Relaxed structures from a DFT study of atomic O adsorbed on Rh(111) precovered with 3.0 CH2CHCH2 per nm²

They can include metastable forms and reference structures, such as a clean host or a free molecule. Learned potentials proposed many of the starting structures, and made any amorphous part.

A slab (C9H15ORh64), relaxed in rev-vdW-DF2 with the first 32 atoms held:
89
Lattice="10.7803 0 0 -5.3901 9.336 0 0 0 22.5" pbc="T T F"
Rh 0 1.556 6
Rh 2.695 1.556 6
Rh 5.39 1.556 6
Rh 8.085 1.556 6
Rh -1.347 3.89 6
Rh 1.347 3.89 6
Rh 4.043 3.89 6
Rh 6.738 3.89 6
Rh -2.695 6.224 6
Rh 0 6.224 6
Rh 2.695 6.224 6
Rh 5.39 6.224 6
Rh -4.043 8.558 6
Rh -1.348 8.558 6
Rh 1.348 8.558 6
Rh 4.043 8.558 6
Rh 1.347 0.778 8.2
Rh 4.043 0.778 8.2
Rh 6.738 0.778 8.2
Rh 9.433 0.778 8.2
Rh 0 3.112 8.2
Rh 2.695 3.112 8.2
Rh 5.39 3.112 8.2
Rh 8.085 3.112 8.2
Rh -1.347 5.446 8.2
Rh 1.347 5.446 8.2
Rh 4.043 5.446 8.2
Rh 6.738 5.446 8.2
Rh -2.695 7.78 8.2
Rh 0 7.78 8.2
Rh 2.695 7.78 8.2
Rh 5.39 7.78 8.2
Rh 1.345 7.005 10.315
Rh 5.391 0.003 10.397
Rh 10.772 0.009 10.364
Rh 1.353 2.337 10.357
Rh 4.049 2.339 10.369
Rh 6.719 2.324 10.385
Rh 9.417 2.346 10.364
Rh -2.682 4.663 10.386
Rh -0.006 4.671 10.404
Rh 2.679 4.671 10.379
Rh 5.387 4.684 10.371
Rh -1.344 7.014 10.381
Rh 4.039 7.006 10.395
Rh 6.731 6.996 10.367
Rh -2.701 9.332 10.363
Rh 2.706 9.324 10.396
Rh -0.015 1.558 12.488
Rh 2.67 1.584 12.506
Rh 8.067 1.568 12.51
Rh 4.03 3.913 12.511
Rh 6.72 3.9 12.514
Rh -2.702 6.239 12.515
Rh -4.04 8.578 12.507
Rh 1.346 3.872 12.631
Rh 2.686 6.21 12.569
Rh 5.382 6.209 12.63
Rh -0.029 6.25 12.557
Rh -1.39 8.579 12.614
Rh 1.359 8.569 12.559
Rh 5.388 1.572 12.704
Rh -1.373 3.906 12.716
Rh 4.068 8.59 12.719
O 1.333 7.003 13.82
C 4.392 0.996 14.701
C -0.38 3.364 14.715
C 0.982 3.878 14.707
C 5.269 6.534 14.711
C 5.103 7.977 14.7
C -1.241 8.897 14.693
H 3.512 1.641 14.84
C 5.67 1.609 14.824
C -1.557 4.155 14.831
H -4.761 8.58 14.821
C 3.857 8.652 14.835
H -0.486 2.279 14.862
H 1.097 4.915 15.049
H -0.406 8.275 15.045
H 6.521 0.981 15.108
H 1.724 3.197 15.144
H -1.446 5.21 15.106
H 4.408 5.969 15.093
H 6.228 6.181 15.111
H 2.98 8.065 15.126
H -2.207 8.597 15.12
H 9.251 0.348 15.198
H 5.72 2.645 15.175
H 8.305 3.68 15.186

A slab (C9H15ORh64), relaxed in rev-vdW-DF2 with the first 32 atoms held:
89
Lattice="10.7803 0 0 -5.3901 9.336 0 0 0 22.5" pbc="T T F"
Rh 0 1.556 6
Rh 2.695 1.556 6
Rh 5.39 1.556 6
Rh 8.085 1.556 6
Rh -1.347 3.89 6
Rh 1.347 3.89 6
Rh 4.043 3.89 6
Rh 6.738 3.89 6
Rh -2.695 6.224 6
Rh 0 6.224 6
Rh 2.695 6.224 6
Rh 5.39 6.224 6
Rh -4.043 8.558 6
Rh -1.348 8.558 6
Rh 1.348 8.558 6
Rh 4.043 8.558 6
Rh 1.347 0.778 8.2
Rh 4.043 0.778 8.2
Rh 6.738 0.778 8.2
Rh 9.433 0.778 8.2
Rh 0 3.112 8.2
Rh 2.695 3.112 8.2
Rh 5.39 3.112 8.2
Rh 8.085 3.112 8.2
Rh -1.347 5.446 8.2
Rh 1.347 5.446 8.2
Rh 4.043 5.446 8.2
Rh 6.738 5.446 8.2
Rh -2.695 7.78 8.2
Rh 0 7.78 8.2
Rh 2.695 7.78 8.2
Rh 5.39 7.78 8.2
Rh 1.344 7.004 10.313
Rh 5.39 0.004 10.397
Rh 10.773 0.007 10.36
Rh 1.353 2.336 10.359
Rh 4.048 2.34 10.372
Rh 6.717 2.326 10.386
Rh 9.419 2.345 10.366
Rh -2.682 4.661 10.384
Rh -0.006 4.669 10.405
Rh 2.68 4.669 10.377
Rh 5.387 4.69 10.385
Rh -1.343 7.014 10.38
Rh 4.04 7.002 10.395
Rh 6.732 6.992 10.371
Rh -2.699 9.332 10.361
Rh 2.7 9.325 10.385
Rh -0.015 1.543 12.495
Rh 2.667 1.576 12.508
Rh 8.072 1.557 12.51
Rh 4.027 3.906 12.51
Rh 6.728 3.892 12.513
Rh -2.693 6.232 12.511
Rh -4.036 8.566 12.5
Rh 1.347 3.867 12.628
Rh -0.027 6.248 12.559
Rh 2.677 6.206 12.56
Rh -1.385 8.579 12.616
Rh 1.361 8.568 12.564
Rh 4.058 8.579 12.627
Rh 5.391 1.569 12.707
Rh -1.371 3.899 12.717
Rh 5.389 6.215 12.71
O 1.339 7.004 13.823
C 4.415 1 14.704
C -0.379 3.348 14.713
C 0.983 3.862 14.705
C 5.346 7.364 14.716
C 4.218 8.283 14.707
C -1.219 8.9 14.694
H 3.533 1.643 14.849
C 5.692 1.613 14.827
C -1.554 4.141 14.833
C 5.252 5.95 14.83
H -0.489 2.263 14.858
H -4.441 7.814 14.861
H 3.263 7.862 15.049
H -0.382 8.279 15.041
H 6.546 0.986 15.106
H 1.725 3.18 15.14
H 1.097 4.898 15.051
H -1.443 5.195 15.111
H 4.285 5.514 15.102
H -2.182 8.604 15.128
H 4.434 9.268 15.141
H 5.744 2.648 15.179
H 8.309 3.663 15.188
H 6.127 5.397 15.186

A slab (C9H15ORh64), relaxed in rev-vdW-DF2 with the first 32 atoms held:
89
Lattice="10.7803 0 0 -5.3901 9.336 0 0 0 22.5" pbc="T T F"
Rh 0 1.556 6
Rh 2.695 1.556 6
Rh 5.39 1.556 6
Rh 8.085 1.556 6
Rh -1.347 3.89 6
Rh 1.347 3.89 6
Rh 4.043 3.89 6
Rh 6.738 3.89 6
Rh -2.695 6.224 6
Rh 0 6.224 6
Rh 2.695 6.224 6
Rh 5.39 6.224 6
Rh -4.043 8.558 6
Rh -1.348 8.558 6
Rh 1.348 8.558 6
Rh 4.043 8.558 6
Rh 1.347 0.778 8.2
Rh 4.043 0.778 8.2
Rh 6.738 0.778 8.2
Rh 9.433 0.778 8.2
Rh 0 3.112 8.2
Rh 2.695 3.112 8.2
Rh 5.39 3.112 8.2
Rh 8.085 3.112 8.2
Rh -1.347 5.446 8.2
Rh 1.347 5.446 8.2
Rh 4.043 5.446 8.2
Rh 6.738 5.446 8.2
Rh -2.695 7.78 8.2
Rh 0 7.78 8.2
Rh 2.695 7.78 8.2
Rh 5.39 7.78 8.2
Rh 1.346 2.335 10.322
Rh 5.382 4.67 10.337
Rh 2.698 0.005 10.376
Rh 5.39 0 10.387
Rh 8.088 -0.001 10.358
Rh -1.348 2.343 10.389
Rh 4.037 2.327 10.389
Rh 6.726 2.322 10.379
Rh -2.69 4.676 10.37
Rh -0.007 4.666 10.372
Rh 2.683 4.683 10.404
Rh -4.026 7.003 10.372
Rh -1.353 7.013 10.402
Rh 1.336 6.997 10.37
Rh 4.032 7.009 10.381
Rh 5.386 9.332 10.396
Rh 8.086 1.552 12.512
Rh 4.072 3.916 12.507
Rh 6.702 3.884 12.489
Rh 0.007 6.233 12.51
Rh 5.397 6.212 12.495
Rh -4.047 8.529 12.512
Rh 1.336 8.552 12.5
Rh -0.035 1.546 12.604
Rh 2.657 1.572 12.559
Rh -1.399 3.899 12.602
Rh 1.33 3.909 12.579
Rh -1.355 8.594 12.633
Rh 4.049 8.562 12.624
Rh 5.393 1.566 12.733
Rh -2.718 6.221 12.734
Rh 2.689 6.214 12.719
O 1.309 2.351 13.84
C 4.597 1.121 14.75
C -1.574 4.137 14.686
C -1.863 5.563 14.737
C 2.767 7.344 14.724
C 3.901 8.255 14.707
C -1.188 9.048 14.701
C 5.94 1.58 14.816
C 2.856 5.928 14.828
C -3.172 6.116 14.821
H -1.015 6.227 14.947
H 1.778 7.796 14.887
H 6.743 0.866 15.032
H 3.804 1.843 14.974
H 8.391 3.486 15.033
H 6.775 5.434 15.025
H -0.596 3.839 15.085
H 3.825 5.487 15.085
H 4.85 7.82 15.052
H -0.431 8.355 15.098
H -2.182 8.865 15.13
H 3.714 9.247 15.137
H 6.129 2.595 15.173
H 1.99 5.368 15.192
H -3.303 7.119 15.234

A slab (C9H15ORh64), relaxed in rev-vdW-DF2 with the first 32 atoms held:
89
Lattice="10.7803 0 0 -5.3901 9.336 0 0 0 22.5" pbc="T T F"
Rh 0 1.556 6
Rh 2.695 1.556 6
Rh 5.39 1.556 6
Rh 8.085 1.556 6
Rh -1.347 3.89 6
Rh 1.347 3.89 6
Rh 4.043 3.89 6
Rh 6.738 3.89 6
Rh -2.695 6.224 6
Rh 0 6.224 6
Rh 2.695 6.224 6
Rh 5.39 6.224 6
Rh -4.043 8.558 6
Rh -1.348 8.558 6
Rh 1.348 8.558 6
Rh 4.043 8.558 6
Rh 1.347 0.778 8.2
Rh 4.043 0.778 8.2
Rh 6.738 0.778 8.2
Rh 9.433 0.778 8.2
Rh 0 3.112 8.2
Rh 2.695 3.112 8.2
Rh 5.39 3.112 8.2
Rh 8.085 3.112 8.2
Rh -1.347 5.446 8.2
Rh 1.347 5.446 8.2
Rh 4.043 5.446 8.2
Rh 6.738 5.446 8.2
Rh -2.695 7.78 8.2
Rh 0 7.78 8.2
Rh 2.695 7.78 8.2
Rh 5.39 7.78 8.2
Rh 4.033 7.011 10.342
Rh 5.391 0.002 10.394
Rh 8.078 0.017 10.353
Rh 1.344 2.347 10.379
Rh 4.047 2.325 10.383
Rh 6.73 2.329 10.38
Rh 9.421 2.334 10.372
Rh -2.692 4.683 10.359
Rh 0.005 4.673 10.384
Rh 2.681 4.673 10.399
Rh 5.387 4.677 10.352
Rh -4.035 7.015 10.374
Rh -1.348 6.998 10.384
Rh 1.329 7.006 10.36
Rh -2.703 9.327 10.384
Rh 5.387 9.332 10.401
Rh -0.035 1.56 12.506
Rh 2.692 1.556 12.509
Rh -1.385 3.898 12.495
Rh 4.036 3.91 12.511
Rh 6.722 3.926 12.493
Rh 2.718 6.242 12.55
Rh 5.393 6.198 12.498
Rh -1.333 8.566 12.51
Rh 8.064 1.622 12.645
Rh -2.712 6.242 12.631
Rh 1.327 8.534 12.565
Rh 4.014 8.585 12.578
Rh 5.375 1.573 12.735
Rh 1.344 3.88 12.715
Rh -0.039 6.189 12.653
Rh -4.084 8.581 12.698
O 2.693 7.793 13.857
C 7.654 1.665 14.714
C 1.297 4.795 14.744
C 0.199 5.756 14.711
C -3.003 6.666 14.688
C -4.153 7.561 14.686
C 6.276 1.186 14.761
C 5.126 2.019 14.825
C 1.117 3.387 14.803
H 5.635 7.106 14.833
C -4.058 8.975 14.806
H 6.14 0.121 14.981
H 0.119 2.988 15.019
H 5.253 3.088 15.029
H 2.296 5.19 14.959
H 2.293 0.073 15.104
H 0.451 0.202 15.125
H 8.386 0.971 15.148
H 7.792 2.701 15.059
H -0.755 5.348 15.069
H -3.187 5.681 15.141
H -2.079 7.134 15.054
H 4.193 1.592 15.204
H 1.944 2.764 15.154
H 0.44 6.732 15.154

A slab (C9H15Rh64), relaxed in rev-vdW-DF2 with the first 32 atoms held:
88
Lattice="10.7803 0 0 -5.3901 9.336 0 0 0 22.5" pbc="T T F"
Rh 0 1.556 6
Rh 2.695 1.556 6
Rh 5.39 1.556 6
Rh 8.085 1.556 6
Rh -1.347 3.89 6
Rh 1.347 3.89 6
Rh 4.043 3.89 6
Rh 6.738 3.89 6
Rh -2.695 6.224 6
Rh 0 6.224 6
Rh 2.695 6.224 6
Rh 5.39 6.224 6
Rh -4.043 8.558 6
Rh -1.348 8.558 6
Rh 1.348 8.558 6
Rh 4.043 8.558 6
Rh 1.347 0.778 8.2
Rh 4.043 0.778 8.2
Rh 6.738 0.778 8.2
Rh 9.433 0.778 8.2
Rh 0 3.112 8.2
Rh 2.695 3.112 8.2
Rh 5.39 3.112 8.2
Rh 8.085 3.112 8.2
Rh -1.347 5.446 8.2
Rh 1.347 5.446 8.2
Rh 4.043 5.446 8.2
Rh 6.738 5.446 8.2
Rh -2.695 7.78 8.2
Rh 0 7.78 8.2
Rh 2.695 7.78 8.2
Rh 5.39 7.78 8.2
Rh 1.344 7.005 10.347
Rh 2.688 0 10.374
Rh 5.383 0.011 10.383
Rh 10.771 0.008 10.377
Rh 1.351 2.338 10.369
Rh 4.047 2.336 10.369
Rh 6.718 2.326 10.387
Rh 9.424 2.347 10.369
Rh -2.686 4.663 10.387
Rh -0.011 4.664 10.383
Rh 2.684 4.664 10.366
Rh 5.387 4.684 10.374
Rh -1.354 7.014 10.371
Rh 4.046 7.009 10.382
Rh 6.729 6.999 10.365
Rh 2.707 9.335 10.382
Rh -0.015 1.554 12.502
Rh 2.668 1.587 12.516
Rh 8.074 1.568 12.507
Rh 4.025 3.911 12.507
Rh 6.718 3.902 12.514
Rh -2.709 6.248 12.516
Rh 2.66 6.224 12.499
Rh -0.01 6.257 12.501
Rh 1.351 8.545 12.509
Rh -4.037 8.578 12.51
Rh 1.341 3.917 12.64
Rh 5.376 6.215 12.632
Rh -1.35 8.556 12.629
Rh 5.385 1.571 12.711
Rh -1.372 3.904 12.725
Rh 4.028 8.568 12.729
C 4.434 1.002 14.705
C -0.412 3.419 14.722
C 0.935 3.975 14.708
C 5.191 6.535 14.707
C 4.974 7.975 14.717
C -1.162 8.895 14.701
C 5.698 1.645 14.824
C -1.608 4.183 14.829
C 3.701 8.604 14.834
H 3.538 1.623 14.854
H -0.487 2.335 14.89
H -4.917 8.604 14.874
H 1.006 5.019 15.046
H 6.564 1.039 15.11
H -1.529 5.243 15.094
H 4.34 5.937 15.064
H 6.148 6.21 15.136
H 2.84 7.984 15.11
H -0.307 8.306 15.065
H -2.115 8.566 15.138
H 9.046 0.297 15.204
H 5.727 2.682 15.17
H 1.701 3.335 15.166
H 8.262 3.69 15.184
